Relaxed structures from a DFT study of the aqueous oxidation of the Si-Si bond of SiH(OH)-SiH2 in the ring SiH(OH)(SiH2)4 (a cluster model of amorphous silicon) by peracetic acid; 3 further explicit waters, multistep oxidation

They can include metastable forms and fragments. Learned potentials proposed many of the starting structures.

The reactants' complex (2 C, 20 H, 7 O and 5 Si atoms, singlet), relaxed in B3LYP-D4 in a continuum of water:
34
pbc="F F F"
O -2.459 -0.383 -1.118
Si -2.497 -0.189 0.54
Si -1.595 1.885 1.234
Si 0.258 1.452 2.626
Si 0.468 -0.889 2.859
Si -1.3 -1.893 1.669
O 0.605 -0.173 -0.342
O 1.976 0.201 -0.197
C 2.272 1.36 -0.824
C 3.677 1.776 -0.52
O 1.479 1.974 -1.509
O -1.844 -2.741 -2.351
O 0.779 -2.156 -1.999
O -0.934 1.141 -2.655
H -1.879 0.221 -1.667
H -3.932 -0.275 0.937
H -2.622 2.649 1.999
H -1.209 2.715 0.061
H 0.042 2.078 3.961
H 1.497 2.048 2.056
H 1.788 -1.357 2.36
H 0.392 -1.254 4.303
H -2.207 -2.597 2.621
H -0.789 -2.912 0.712
H -0.107 1.375 -2.176
H 4.12 2.226 -1.419
H 3.633 2.542 0.271
H 4.285 0.934 -0.165
H -0.155 -2.463 -2.147
H -2.162 -1.932 -1.878
H 0.675 -0.962 -0.982
H 1.235 -2.908 -1.592
H -2.139 -3.484 -1.802
H -1.352 1.989 -2.866

The products' complex (2 C, 20 H, 7 O and 5 Si atoms, singlet), relaxed in B3LYP-D4 in a continuum of water:
34
pbc="F F F"
O 1.841 1.317 -1.583
Si 0.203 1.325 -1.781
Si -0.625 -0.714 -2.619
Si -2.917 -0.787 -2.11
Si -3.114 -0.349 0.191
Si -1.866 1.601 0.623
O -0.513 1.611 -0.327
O 1.24 -0.79 1.47
C 0.346 -1.59 2.037
C 0.179 -2.897 1.319
O -0.274 -1.266 3.042
O 2.89 -0.979 -0.75
O 1.64 1.512 2.574
O 2.82 2.849 0.53
H 2.27 0.453 -1.315
H -0.086 2.479 -2.666
H 0.06 -1.845 -1.935
H -0.372 -0.83 -4.082
H -3.538 -2.087 -2.487
H -3.611 0.294 -2.864
H -2.569 -1.501 0.956
H -4.533 -0.146 0.597
H -2.686 2.801 0.307
H -1.421 1.703 2.035
H 2.549 3.772 0.416
H -0.155 -2.701 0.288
H 1.151 -3.411 1.256
H -0.552 -3.531 1.835
H 2.319 -1.083 0.042
H 2.646 -1.711 -1.337
H 1.345 0.105 1.954
H 0.804 1.947 2.801
H 2.042 2.066 1.854
H 2.489 2.383 -0.273

An intermediate (2 C, 20 H, 7 O and 5 Si atoms, singlet), relaxed in B3LYP-D4 in a continuum of water:
34
pbc="F F F"
O -2.048 -1.718 -0.314
Si -1.398 -0.49 0.708
Si -1.584 1.832 0.342
Si -1.1 2.7 2.481
Si 0.577 1.282 3.329
Si -0.006 -0.878 2.58
O 0.096 -0.711 -0.532
O 1.118 0.195 -0.114
C 1.661 0.891 -1.122
C 2.69 1.854 -0.614
O 1.342 0.756 -2.291
O -1.103 -2.778 -2.421
O 1.173 -3.071 -1.236
O -0.544 -0.66 -3.718
H -2.936 -2.001 -0.049
H -2.683 -0.463 1.572
H -2.972 2.215 -0.052
H -0.672 2.473 -0.649
H -2.304 2.595 3.355
H -0.69 4.133 2.47
H 1.878 1.673 2.716
H 0.735 1.402 4.808
H -0.743 -1.58 3.672
H 1.235 -1.668 2.325
H 0.113 -0.186 -3.152
H 3.589 1.78 -1.243
H 2.278 2.87 -0.72
H 2.938 1.672 0.438
H -0.201 -3.079 -2.057
H -1.555 -2.372 -1.586
H 0.911 -2.209 -0.817
H 1.199 -3.717 -0.513
H -0.886 -1.96 -3.017
H -0.109 -0.783 -4.576

A reactant or product on its own (10 H, 2 O and 5 Si atoms, singlet), relaxed in B3LYP-D4 in a continuum of water:
17
pbc="F F F"
O -1.718 2.425 -0.228
Si -0.821 1.638 0.921
O 0.771 1.601 0.505
Si 1.92 0.954 -0.501
Si 1.64 -1.383 -0.592
Si -0.674 -1.789 -0.633
Si -1.552 -0.584 1.184
H -1.937 1.97 -1.056
H -0.933 2.497 2.119
H 1.763 1.547 -1.856
H 3.246 1.349 0.035
H 2.214 -2.001 0.635
H 2.343 -1.947 -1.777
H -0.996 -3.24 -0.563
H -1.241 -1.242 -1.897
H -0.989 -1.139 2.446
H -3.037 -0.657 1.257
